Relaxed point defects in Ba3SbN (P63/mmc)

Each is one defect in a periodic cell, named by the atoms that it adds and removes. Nearby atoms may have rearranged, and its site needn't be the most stable one. Unless it was free, the lattice is the bulk crystal's, which may come from another functional.

Ba in place of one Sb atom (Ba31N10Sb9, charge +5), relaxed in r2SCAN:
50
Lattice="3.7984 -6.5789 6.6751 11.3951 6.5789 0 0 13.1579 6.6751" pbc="T T T"
Ba 1.89 0.907 1.379
Ba 3.994 4.456 1.699
Ba 9.509 7.396 1.696
Sb 7.61 4.331 1.766
Ba 5.718 1.025 1.881
N 11.468 6.503 3.233
N 3.873 6.495 3.345
N 7.602 -0.023 3.415
Ba 1.931 -1.281 4.237
Sb 7.782 8.775 4.939
Sb 11.439 15.259 4.88
Ba 5.931 -1.119 5.024
Ba 9.515 -1.087 5.023
Ba 2.1 5.51 5.045
Ba 5.788 5.558 4.992
Ba 3.903 8.691 4.976
Ba 7.634 2.079 5.122
Ba 9.783 5.366 5.075
Ba 11.606 8.459 5.149
Sb 11.557 2.23 5.214
Ba 9.38 12.143 5.189
Ba 5.689 12.182 5.19
Sb 3.802 1.887 5.329
N 3.831 6.577 6.628
N 7.679 -0.078 6.728
N 11.746 6.397 6.76
N 7.55 13.189 6.784
Ba 13.848 5.456 7.478
Ba 11.302 17.495 8.007
Sb 3.797 10.921 8.128
Ba 3.866 4.488 8.229
Ba 1.953 7.645 8.235
Ba 9.559 0.971 8.34
Sb 7.543 4.446 8.323
Ba 5.637 7.687 8.281
Ba 5.962 1.228 8.414
Ba 9.524 7.682 8.432
Ba 7.6 11.02 8.381
Sb 11.279 11.121 8.372
Ba 9.405 14.22 8.5
Ba 10.909 4.409 8.683
Ba 12.973 8.304 8.794
N 3.804 6.605 9.932
N 11.409 6.616 10.055
Ba 5.649 5.411 11.495
Ba 3.837 8.575 11.535
Ba 13.34 12.118 11.509
Sb 7.593 8.749 11.682
Ba 11.29 8.729 11.976
N 3.828 6.498 13.264

Ba in place of one Sb atom (Ba31N10Sb9, charge -1, atomic moments summing to 1.3 μB), relaxed in r2SCAN:
50
Lattice="3.7984 -6.5789 6.6751 11.3951 6.5789 0 0 13.1579 6.6751" pbc="T T T"
Ba 1.926 0.831 1.644
Sb 7.579 4.361 1.649
Ba 9.484 7.415 1.596
Ba 3.948 4.47 1.668
N 11.382 6.516 3.302
N 3.868 6.624 3.337
Sb 11.373 2.175 4.945
Ba 11.365 8.66 4.919
Ba 5.779 -1.014 5.04
Ba 9.438 -1.037 4.974
Ba 7.606 2.119 4.98
Sb 3.812 2.246 4.957
Ba 5.672 5.548 4.994
Ba 9.572 5.514 4.998
Ba 13.207 5.535 5.033
Ba 2.014 5.576 5.018
Ba 3.831 8.69 5.026
Sb 7.568 8.78 5.027
Ba 5.73 12.126 4.99
Ba 9.394 12.163 5.048
Sb 11.402 15.363 5.023
N 0.007 13.099 6.647
N 7.648 0.046 6.664
N 3.835 6.575 6.691
N 11.369 6.608 6.656
N 7.55 13.163 6.685
Ba 9.479 1.081 8.343
Ba 5.863 1.192 8.331
Sb 7.606 4.4 8.341
Ba 3.804 4.465 8.294
Ba 9.53 7.671 8.3
Ba 13.125 7.806 8.297
Sb 11.394 11.01 8.338
Ba 9.415 14.216 8.326
Ba 11.276 4.488 8.369
Ba 1.972 7.632 8.361
Ba 5.654 7.64 8.371
Sb 3.832 10.915 8.354
Ba 7.565 11.045 8.356
Ba 5.742 14.206 8.357
Ba 11.428 17.55 8.352
Ba 3.811 -2.317 8.555
N 3.807 6.546 9.988
N 11.368 6.615 10.008
N 7.585 13.158 9.993
Ba 5.622 5.482 11.649
Sb 7.634 8.749 11.629
Ba 13.372 12.068 11.623
Ba 3.807 8.648 11.693
Ba 11.365 8.697 11.676

Ba in place of one Sb atom (Ba31N10Sb9, charge -3), relaxed in r2SCAN:
50
Lattice="3.7984 -6.5789 6.6751 11.3951 6.5789 0 0 13.1579 6.6751" pbc="T T T"
Ba 3.862 4.453 1.644
Ba 9.53 7.508 1.645
Ba 1.961 0.822 1.722
Sb 7.598 4.376 1.663
Ba 11.427 4.395 1.731
N 11.403 6.517 3.351
N 3.848 6.62 3.362
Ba 5.8 -1 4.946
Sb 3.833 2.248 4.942
Ba 11.416 8.689 4.885
Ba 9.422 12.154 4.88
Ba 9.445 -1.033 4.976
Ba 7.653 2.134 5.005
Sb 11.368 2.172 4.959
Ba 5.641 5.517 4.992
Ba 9.572 5.512 4.989
Ba 2.004 5.562 5.042
Ba 3.851 8.695 5.031
Ba 5.766 12.104 4.962
Ba 3.87 -4.492 5.119
Sb 7.552 8.783 5.062
Sb 11.388 15.396 5.053
Ba 13.205 5.527 5.15
N 7.625 0.039 6.647
N 7.587 13.172 6.647
N 3.843 6.577 6.718
N 11.317 6.64 6.657
N 0.034 13.071 6.69
Ba 14.852 4.148 8.21
Ba 3.812 4.463 8.333
Ba 11.269 4.455 8.341
Ba 9.498 7.638 8.27
Ba 13.068 7.83 8.295
Ba 7.646 11.052 8.281
Sb 11.38 11.058 8.338
Ba 5.797 14.227 8.313
Ba 9.438 14.221 8.28
Ba 5.823 1.106 8.351
Ba 9.455 1.068 8.355
Sb 7.583 4.386 8.361
Ba 5.666 7.614 8.379
Ba 2.016 7.667 8.423
Sb 3.868 10.893 8.358
N 3.825 6.557 10.033
N 11.35 6.637 9.998
N 7.622 13.163 9.96
Ba 11.362 8.701 11.647
Ba 5.636 5.484 11.681
Sb 7.627 8.766 11.676
Ba 13.398 12.084 11.712

Ba in place of one Sb atom (Ba31N10Sb9, charge +2, atomic moments summing to 0.4 μB), loosely relaxed in r2SCAN:
50
Lattice="3.7984 -6.5789 6.6751 11.3951 6.5789 0 0 13.1579 6.6751" pbc="T T T"
Ba 1.967 0.788 1.632
Ba 9.513 7.422 1.626
Sb 7.654 4.367 1.666
Ba 4.114 4.522 1.65
N 11.412 6.495 3.332
N 3.866 6.624 3.323
Ba 5.823 -0.974 4.928
Sb 3.748 2.248 4.865
Sb 7.632 8.804 4.939
Sb 11.401 15.301 4.948
Ba 9.456 -1.023 4.993
Ba 7.644 2.143 5.003
Sb 11.425 2.184 5.038
Ba 5.666 5.541 4.993
Ba 9.562 5.498 4.991
Ba 13.178 5.519 4.964
Ba 2.054 5.555 5.045
Ba 3.842 8.707 5.022
Ba 5.72 12.133 5.045
Ba 11.364 8.613 5.083
Ba 9.344 12.149 5.117
N 7.618 0.05 6.665
N 3.824 6.568 6.673
N 11.373 6.603 6.698
N 0.013 13.088 6.656
N 7.561 13.167 6.701
Ba 3.859 -2.295 8.334
Ba 9.507 1.136 8.341
Ba 3.81 4.426 8.304
Sb 7.56 4.419 8.33
Ba 1.961 7.618 8.325
Ba 5.622 7.627 8.324
Sb 3.801 10.92 8.323
Ba 9.43 14.221 8.348
Ba 11.42 17.514 8.315
Ba 5.9 1.219 8.352
Ba 11.129 4.524 8.386
Ba 9.487 7.702 8.373
Ba 13.081 7.847 8.389
Ba 7.545 11.045 8.36
Sb 11.356 10.982 8.355
Ba 5.754 14.241 8.362
N 3.798 6.529 9.971
N 11.333 6.633 10.022
N 7.612 13.17 10
Ba 3.788 8.577 11.541
Ba 5.608 5.435 11.647
Ba 13.38 12.015 11.648
Ba 11.347 8.712 11.708
Sb 7.553 8.804 11.762

Ba in place of one Sb atom (Ba31N10Sb9, charge +4, atomic moments summing to 0.2 μB), relaxed in r2SCAN:
50
Lattice="3.7984 -6.5789 6.6751 11.3951 6.5789 0 0 13.1579 6.6751" pbc="T T T"
Ba 1.839 0.98 1.403
Ba 3.933 4.457 1.695
Ba 9.524 7.447 1.709
Sb 7.6 4.345 1.762
Ba 5.715 1.021 1.874
N 11.452 6.488 3.243
N 3.881 6.508 3.343
N 7.606 -0.029 3.41
Ba 1.908 -1.281 4.263
Sb 11.424 15.251 4.879
Ba 5.932 -1.131 5.022
Ba 9.515 -1.083 5.028
Ba 2.085 5.49 5.015
Ba 5.78 5.549 4.984
Ba 3.901 8.684 4.993
Sb 7.757 8.755 4.98
Ba 7.628 2.079 5.115
Sb 11.52 2.192 5.139
Ba 9.789 5.366 5.101
Ba 11.599 8.467 5.142
Ba 9.386 12.137 5.184
Ba 5.688 12.16 5.184
Sb 3.824 1.891 5.322
N 3.84 6.564 6.631
N 7.684 -0.066 6.723
N 11.783 6.382 6.765
N 7.539 13.181 6.783
Ba 14.002 5.495 7.472
Ba 11.306 17.516 8.031
Sb 3.8 10.927 8.145
Ba 3.866 4.479 8.226
Ba 1.958 7.628 8.233
Ba 9.564 0.965 8.339
Sb 7.579 4.433 8.336
Ba 5.632 7.684 8.28
Sb 11.277 11.127 8.347
Ba 5.966 1.231 8.42
Ba 7.594 11.023 8.378
Ba 9.491 7.674 8.459
Ba 9.405 14.222 8.497
Ba 10.992 4.436 8.637
Ba 12.941 8.28 8.766
N 3.801 6.589 9.935
N 11.394 6.62 10.068
Ba 5.644 5.431 11.52
Ba 3.82 8.585 11.533
Ba 13.342 12.113 11.517
Sb 7.607 8.735 11.662
Ba 11.287 8.714 11.977
N 3.814 6.509 13.267

Ba in place of one Sb atom (Ba31N10Sb9, charge -2, atomic moments summing to 0.4 μB), relaxed in r2SCAN:
50
Lattice="3.7984 -6.5789 6.6751 11.3951 6.5789 0 0 13.1579 6.6751" pbc="T T T"
Ba 3.985 4.455 1.636
Ba 9.493 7.479 1.636
Ba 1.924 0.897 1.681
Sb 7.606 4.356 1.652
Ba 11.431 4.416 1.686
N 11.375 6.546 3.313
N 3.847 6.616 3.326
Sb 11.351 2.177 4.925
Ba 5.795 -1.045 5.021
Ba 9.444 -1.039 4.952
Ba 7.616 2.115 4.973
Sb 3.845 2.229 4.978
Ba 1.985 5.543 4.956
Ba 5.633 5.522 5.002
Ba 9.571 5.508 4.999
Ba 3.81 8.682 5.027
Ba 11.373 8.661 4.952
Ba 5.758 12.112 5.016
Ba 9.427 12.123 4.954
Ba 13.203 5.51 5.055
Sb 7.534 8.765 5.066
Sb 11.396 15.401 5.065
N 7.659 0.03 6.657
N 3.817 6.579 6.697
N 11.364 6.558 6.677
N 0.012 13.126 6.667
N 7.564 13.169 6.688
Ba 9.456 1.069 8.34
Ba 5.846 1.193 8.321
Sb 7.573 4.395 8.341
Ba 3.78 4.467 8.298
Ba 1.976 7.64 8.346
Ba 9.531 7.657 8.331
Ba 13.141 7.776 8.308
Ba 7.594 11.042 8.324
Sb 11.382 11.009 8.338
Ba 9.437 14.215 8.292
Ba 11.229 4.458 8.355
Ba 5.644 7.638 8.357
Sb 3.828 10.927 8.361
Ba 5.763 14.194 8.351
Ba 3.814 -2.219 8.497
N 3.802 6.549 10.004
N 11.359 6.605 10.004
N 7.609 13.16 9.981
Sb 7.648 8.752 11.617
Ba 5.624 5.503 11.665
Ba 3.815 8.666 11.709
Ba 11.37 8.686 11.68
Ba 13.378 12.084 11.662
